Relaxed point defects in Bi3Te2S (P-3m1)

Each is one defect in a periodic cell, named by the atoms that it adds and removes. Nearby atoms may have rearranged, and its site needn't be the most stable one. Unless it was free, the lattice is the bulk crystal's, which may come from another functional.

One interstitial Se atom (Bi42S14SeTe28, charge -2), loosely relaxed in r2SCAN+rVV10:
85
Lattice="8.6349 7.478 0 10.7936 -3.739 0 -4.3175 0 -24.0447" pbc="T T T"
Se -2.199 1.334 -23.11
S 2.052 -1.199 -22.69
S 8.693 2.473 -22.724
S 13.003 2.591 -22.696
S 6.008 -0.966 -22.554
S 4.311 2.536 -22.648
S 0.396 2.782 -22.567
S 6.465 5.791 -22.589
Bi 6.556 -3.566 -21.578
Bi -0.221 0.086 -21.585
Bi 8.673 -0.136 -21.536
Bi 10.751 3.774 -21.46
Bi 4.019 0.097 -21.351
Bi 6.531 3.537 -21.381
Bi 2.321 3.971 -21.363
Te 4.312 -2.472 -19.314
Te 10.782 1.293 -19.32
Te 8.665 5.025 -19.333
Te 8.629 -2.457 -19.247
Te 6.447 1.121 -19.188
Te 1.992 1.38 -19.184
Te 4.489 5.089 -19.218
Bi 2.164 -1.225 -17.309
Bi 4.291 2.506 -17.334
Bi 8.595 2.523 -17.299
Bi 12.934 2.49 -17.318
Bi 6.442 -1.237 -17.201
Bi -0.047 2.518 -17.196
Bi 6.489 6.262 -17.205
Te 4.278 0.01 -15.459
Te 6.47 3.72 -15.473
Te 10.795 3.743 -15.52
Te 2.145 3.761 -15.477
Te 0.056 0.03 -15.421
Te 8.559 0.049 -15.425
Te 15.105 3.683 -15.444
Bi 8.639 -2.483 -12.877
Bi 10.795 1.251 -12.859
Bi 4.319 4.974 -12.85
Bi 8.639 4.985 -12.881
Bi 12.951 4.988 -12.87
Bi 2.176 1.263 -12.847
Bi 6.462 1.26 -12.834
Bi 2.153 -1.265 -11.156
Bi 6.485 6.221 -11.162
Bi 6.475 -1.27 -11.15
Bi 10.79 -1.264 -11.148
Bi 4.311 2.485 -11.105
Bi 8.638 2.484 -11.147
Bi 12.955 2.481 -11.146
Te 15.122 3.747 -8.561
Te 0.045 -0.029 -8.526
Te 4.33 0.021 -8.519
Te 8.658 -0.004 -8.53
Te 12.922 -0.012 -8.524
Te 6.48 3.729 -8.532
Te 10.805 3.743 -8.525
Bi 8.666 -2.542 -6.783
Bi 15.098 1.207 -6.787
Bi 12.968 4.97 -6.775
Bi 2.168 1.214 -6.711
Bi 6.502 1.226 -6.742
Bi 10.784 1.218 -6.727
Bi 8.653 4.934 -6.731
Te 6.567 -1.305 -4.729
Te 10.764 -1.253 -4.71
Te 4.367 2.5 -4.724
Te 12.951 2.513 -4.696
Te 6.437 6.168 -4.718
Te 10.804 6.155 -4.735
Te 8.64 2.466 -4.642
Bi -0.081 -0.105 -2.711
Bi 4.45 -0.103 -2.733
Bi 12.98 0.052 -2.705
Bi 15.134 3.7 -2.554
Bi 8.671 -0.034 -2.528
Bi 6.488 3.685 -2.54
Bi 10.811 3.711 -2.532
S 2.207 1.152 -1.95
S 8.651 -2.547 -1.353
S 15.109 1.221 -1.356
S 12.993 4.964 -1.358
S 6.49 1.196 -1.339
S 10.836 1.225 -1.348
S 8.622 4.959 -1.349

One interstitial Se atom (Bi42S14SeTe28), relaxed in r2SCAN+rVV10:
85
Lattice="8.6349 7.478 0 10.7936 -3.739 0 -4.3175 0 -24.0447" pbc="T T T"
S 4.981 -1.105 -23.259
Se 7.135 -1.493 -23.145
S 12.965 2.541 -22.706
S -0.014 2.622 -22.686
S 8.678 2.598 -22.692
S 4.222 2.653 -22.697
S 6.474 6.244 -22.7
S 1.977 -1.025 -22.624
Bi 15.158 3.681 -21.458
Bi 6.458 3.791 -21.458
Bi 2.123 3.893 -21.463
Bi 10.804 3.893 -21.467
Bi -0.123 0.14 -21.405
Bi 8.769 0.222 -21.395
Bi 4.012 0.297 -21.318
Te 4.319 -2.38 -19.393
Te 6.432 1.305 -19.364
Te 4.333 5.035 -19.368
Te 8.612 5.049 -19.402
Te 8.532 -2.381 -19.314
Te 10.801 1.417 -19.343
Te 1.937 1.418 -19.22
Bi 2.132 -1.164 -17.339
Bi 6.433 -1.154 -17.274
Bi 4.262 2.555 -17.268
Bi 8.567 2.576 -17.304
Bi 12.938 2.631 -17.28
Bi 6.46 6.338 -17.306
Bi 10.694 -1.135 -17.228
Te 4.245 0.042 -15.519
Te -0.02 0.062 -15.526
Te 8.526 0.103 -15.47
Te 2.118 3.828 -15.542
Te 6.428 3.801 -15.535
Te 10.75 3.799 -15.543
Te 15.109 3.795 -15.511
Bi 8.641 -2.468 -12.865
Bi 2.159 1.275 -12.851
Bi 8.641 4.998 -12.866
Bi 12.956 4.99 -12.87
Bi 6.459 1.275 -12.843
Bi 10.794 1.258 -12.847
Bi 4.314 4.993 -12.838
Bi 2.163 -1.253 -11.162
Bi 6.471 -1.255 -11.154
Bi 6.481 6.234 -11.155
Bi 10.788 -1.254 -11.132
Bi 4.305 2.489 -11.117
Bi 8.63 2.492 -11.142
Bi 12.948 2.491 -11.138
Te 0.082 -0.075 -8.479
Te 8.666 -0.069 -8.509
Te 12.974 -0.053 -8.494
Te 4.363 -0.033 -8.469
Te 6.529 3.684 -8.49
Te 10.867 3.672 -8.483
Te 15.179 3.688 -8.5
Bi 8.71 -2.578 -6.707
Bi 10.821 1.146 -6.72
Bi 2.207 1.176 -6.691
Bi 6.543 1.153 -6.699
Bi 15.161 1.154 -6.739
Bi 8.707 4.883 -6.713
Bi 13.042 4.907 -6.727
Te 6.613 -1.333 -4.697
Te 4.383 2.428 -4.666
Te 12.931 2.365 -4.718
Te 6.536 6.111 -4.706
Te 10.874 6.142 -4.698
Te 10.821 -1.315 -4.634
Te 8.674 2.365 -4.601
Bi 15.129 3.559 -2.671
Bi 0.104 -0.188 -2.649
Bi 4.465 -0.128 -2.613
Bi 13.065 -0.105 -2.58
Bi 6.564 3.627 -2.551
Bi 10.902 3.648 -2.565
Bi 8.738 -0.107 -2.424
S 8.615 -2.806 -1.573
S 2.362 1.062 -1.461
S 6.526 1.184 -1.305
S 10.935 1.232 -1.341
S 15.15 1.159 -1.337
S 8.703 4.896 -1.339
S 13.029 4.886 -1.343

One interstitial Se atom (Bi42S14SeTe28), relaxed in HSE06:
85
Lattice="8.6349 7.478 0 10.7936 -3.739 0 -4.3175 0 -24.0447" pbc="T T T"
S 5.009 -1.096 -23.181
Se 7.154 -1.515 -23.039
S 1.971 -1.009 -22.463
S 8.658 2.626 -22.541
S 12.962 2.558 -22.542
S -0.012 2.659 -22.52
S 4.212 2.676 -22.527
S 6.465 6.268 -22.522
Bi -0.109 0.17 -21.25
Bi 8.775 0.247 -21.285
Bi 15.158 3.706 -21.338
Bi 6.432 3.817 -21.293
Bi 2.128 3.929 -21.309
Bi 10.773 3.903 -21.308
Bi 4.024 0.287 -21.241
Te 4.297 -2.36 -19.275
Te 8.61 5.075 -19.291
Te 8.53 -2.35 -19.208
Te 6.429 1.325 -19.25
Te 10.786 1.44 -19.227
Te 4.332 5.051 -19.241
Te 1.955 1.425 -19.127
Bi 2.134 -1.133 -17.25
Bi 6.426 -1.126 -17.199
Bi 10.701 -1.127 -17.155
Bi 4.267 2.585 -17.19
Bi 8.553 2.596 -17.211
Bi 12.917 2.658 -17.206
Bi 6.443 6.378 -17.217
Te -0.03 0.088 -15.462
Te 4.251 0.069 -15.463
Te 2.11 3.846 -15.489
Te 6.42 3.833 -15.472
Te 10.741 3.819 -15.484
Te 15.089 3.816 -15.459
Te 8.526 0.112 -15.426
Bi 8.63 -2.47 -12.851
Bi 8.64 4.996 -12.853
Bi 12.956 4.993 -12.861
Bi 2.156 1.274 -12.832
Bi 6.458 1.276 -12.827
Bi 10.791 1.254 -12.835
Bi 4.314 4.99 -12.826
Bi 2.162 -1.258 -11.179
Bi 6.466 -1.253 -11.168
Bi 10.777 -1.259 -11.151
Bi 8.63 2.489 -11.159
Bi 12.945 2.492 -11.162
Bi 6.48 6.23 -11.173
Bi 4.303 2.489 -11.13
Te 8.679 -0.081 -8.554
Te 12.99 -0.079 -8.553
Te 15.178 3.667 -8.558
Te 0.07 -0.087 -8.537
Te 4.367 -0.063 -8.534
Te 6.537 3.663 -8.549
Te 10.867 3.653 -8.543
Bi 8.704 -2.596 -6.788
Bi 2.214 1.138 -6.779
Bi 6.544 1.127 -6.79
Bi 10.85 1.122 -6.798
Bi 15.172 1.131 -6.83
Bi 8.714 4.871 -6.813
Bi 13.038 4.88 -6.812
Te 6.586 -1.353 -4.801
Te 10.83 -1.346 -4.756
Te 4.377 2.404 -4.773
Te 12.968 2.358 -4.807
Te 6.541 6.098 -4.798
Te 10.87 6.117 -4.801
Te 8.679 2.357 -4.726
Bi 15.178 3.557 -2.772
Bi 8.729 7.264 -2.766
Bi 4.436 -0.147 -2.736
Bi 13.084 -0.121 -2.722
Bi 6.582 3.589 -2.693
Bi 10.925 3.605 -2.701
Bi 8.741 -0.119 -2.646
S 8.659 -2.761 -1.66
S 2.322 1.066 -1.604
S 6.539 1.142 -1.491
S 15.163 1.135 -1.505
S 10.907 1.172 -1.513
S 8.709 4.859 -1.508
S 13.036 4.861 -1.51

One interstitial Se atom (Bi42S14SeTe28, charge -2), relaxed in HSE06:
85
Lattice="8.6349 7.478 0 10.7936 -3.739 0 -4.3175 0 -24.0447" pbc="T T T"
Se -2.242 1.404 -22.923
S 5.812 -0.989 -22.553
S 1.953 -1.217 -22.536
S 8.714 2.507 -22.544
S 12.954 2.694 -22.534
S 0.421 2.929 -22.5
S 6.479 5.755 -22.527
S 4.293 2.586 -22.443
Bi -0.434 -0.125 -21.453
Bi 6.338 -3.258 -21.442
Bi 9.006 -0.091 -21.394
Bi 10.693 3.831 -21.288
Bi 3.905 0.082 -21.241
Bi 6.539 3.546 -21.231
Bi 2.319 4.099 -21.219
Te 4.263 -2.385 -19.156
Te 10.825 1.358 -19.15
Te 8.638 5.04 -19.179
Te 8.624 -2.415 -19.117
Te 6.438 1.145 -19.056
Te 4.492 5.134 -19.065
Te 1.986 1.444 -19.038
Bi 4.28 2.551 -17.301
Bi 2.126 -1.135 -17.157
Bi 8.545 2.532 -17.158
Bi 12.96 2.529 -17.153
Bi 6.422 -1.185 -17.097
Bi -0.052 2.563 -17.092
Bi 6.473 6.301 -17.09
Te 4.269 0.068 -15.399
Te 2.154 3.793 -15.413
Te 6.452 3.763 -15.404
Te 10.78 3.786 -15.449
Te 0.039 0.092 -15.322
Te 8.534 0.084 -15.339
Te 15.115 3.721 -15.346
Bi 8.648 4.983 -12.854
Bi 12.96 4.99 -12.851
Bi 8.644 -2.48 -12.827
Bi 2.181 1.267 -12.816
Bi 6.471 1.263 -12.805
Bi 10.802 1.257 -12.84
Bi 4.332 4.98 -12.823
Bi 2.165 -1.268 -11.158
Bi 12.962 2.482 -11.151
Bi 6.499 6.216 -11.153
Bi 6.473 -1.268 -11.142
Bi 10.801 -1.253 -11.141
Bi 4.32 2.489 -11.101
Bi 8.65 2.484 -11.143
Te 0.051 -0.058 -8.599
Te 12.956 -0.05 -8.592
Te 4.345 -0.026 -8.594
Te 8.665 -0.046 -8.602
Te 6.497 3.694 -8.601
Te 10.829 3.7 -8.596
Te 15.14 3.7 -8.621
Bi 8.676 -2.587 -6.876
Bi 6.513 1.167 -6.855
Bi 15.122 1.159 -6.879
Bi 8.668 4.895 -6.851
Bi 12.992 4.918 -6.874
Bi 2.186 1.162 -6.827
Bi 10.809 1.164 -6.846
Te 6.567 -1.33 -4.859
Te 10.8 -1.304 -4.836
Te 4.371 2.447 -4.846
Te 8.664 2.428 -4.795
Te 12.966 2.452 -4.832
Te 6.482 6.139 -4.848
Te 10.826 6.13 -4.85
Bi -0.017 -0.143 -2.853
Bi 4.418 -0.142 -2.865
Bi 13.013 -0.045 -2.851
Bi 15.154 3.642 -2.757
Bi 8.683 -0.094 -2.729
Bi 6.527 3.633 -2.736
Bi 10.836 3.63 -2.732
S 2.23 1.119 -1.905
S 8.67 -2.594 -1.582
S 6.518 1.158 -1.558
S 10.85 1.169 -1.561
S 15.136 1.182 -1.578
S 8.655 4.907 -1.562
S 13.011 4.907 -1.578

One interstitial Se atom (Bi42S14SeTe28, charge -1, atomic moments summing to 0.7 μB), loosely relaxed in HSE06:
85
Lattice="8.6349 7.478 0 10.7936 -3.739 0 -4.3175 0 -24.0447" pbc="T T T"
S 5.019 -1.105 -23.18
Se 7.15 -1.532 -23.007
S 1.979 -1.02 -22.471
S 12.955 2.543 -22.536
S -0.013 2.637 -22.504
S 8.656 2.611 -22.525
S 4.215 2.664 -22.533
S 6.463 6.252 -22.517
Bi -0.107 0.153 -21.257
Bi 8.775 0.226 -21.269
Bi 4.026 0.269 -21.254
Bi 15.151 3.691 -21.33
Bi 6.44 3.804 -21.319
Bi 2.135 3.904 -21.304
Bi 10.789 3.892 -21.321
Te 4.302 -2.367 -19.273
Te 8.616 5.058 -19.283
Te 8.534 -2.373 -19.206
Te 6.433 1.308 -19.247
Te 10.78 1.418 -19.234
Te 4.32 5.047 -19.241
Te 1.963 1.41 -19.124
Bi 2.129 -1.157 -17.249
Bi 6.424 -1.128 -17.203
Bi 10.696 -1.132 -17.171
Bi 4.272 2.574 -17.205
Bi 8.541 2.593 -17.226
Bi 12.931 2.649 -17.207
Bi 6.45 6.369 -17.228
Te -0.031 0.075 -15.473
Te 4.26 0.055 -15.465
Te 2.113 3.832 -15.5
Te 6.432 3.816 -15.478
Te 10.734 3.807 -15.49
Te 15.102 3.81 -15.464
Te 8.537 0.107 -15.43
Bi 8.635 -2.469 -12.858
Bi 8.638 4.996 -12.855
Bi 12.954 4.997 -12.863
Bi 2.156 1.269 -12.841
Bi 6.463 1.276 -12.839
Bi 10.79 1.256 -12.842
Bi 4.315 4.995 -12.836
Bi 2.165 -1.259 -11.165
Bi 6.474 -1.253 -11.163
Bi 8.635 2.49 -11.153
Bi 12.95 2.493 -11.153
Bi 6.483 6.229 -11.164
Bi 10.786 -1.259 -11.147
Bi 4.311 2.487 -11.133
Te 8.663 -0.075 -8.551
Te 15.18 3.679 -8.551
Te 0.072 -0.078 -8.532
Te 4.37 -0.052 -8.528
Te 12.983 -0.063 -8.548
Te 6.534 3.675 -8.543
Te 10.859 3.676 -8.536
Bi 8.706 -2.597 -6.784
Bi 6.543 1.138 -6.781
Bi 10.835 1.133 -6.797
Bi 15.171 1.137 -6.82
Bi 2.209 1.155 -6.777
Bi 8.705 4.87 -6.797
Bi 13.034 4.89 -6.804
Te 6.588 -1.335 -4.796
Te 10.834 -1.323 -4.761
Te 4.383 2.421 -4.776
Te 12.965 2.373 -4.805
Te 6.529 6.111 -4.803
Te 10.877 6.13 -4.809
Te 8.681 2.377 -4.735
Bi 0.101 -0.187 -2.775
Bi 15.159 3.567 -2.775
Bi 4.434 -0.125 -2.737
Bi 13.065 -0.115 -2.717
Bi 6.571 3.609 -2.688
Bi 10.908 3.626 -2.699
Bi 8.735 -0.117 -2.628
S 8.659 -2.745 -1.679
S 2.309 1.081 -1.605
S 15.167 1.143 -1.507
S 6.539 1.157 -1.487
S 10.915 1.185 -1.507
S 8.71 4.885 -1.508
S 13.025 4.88 -1.514
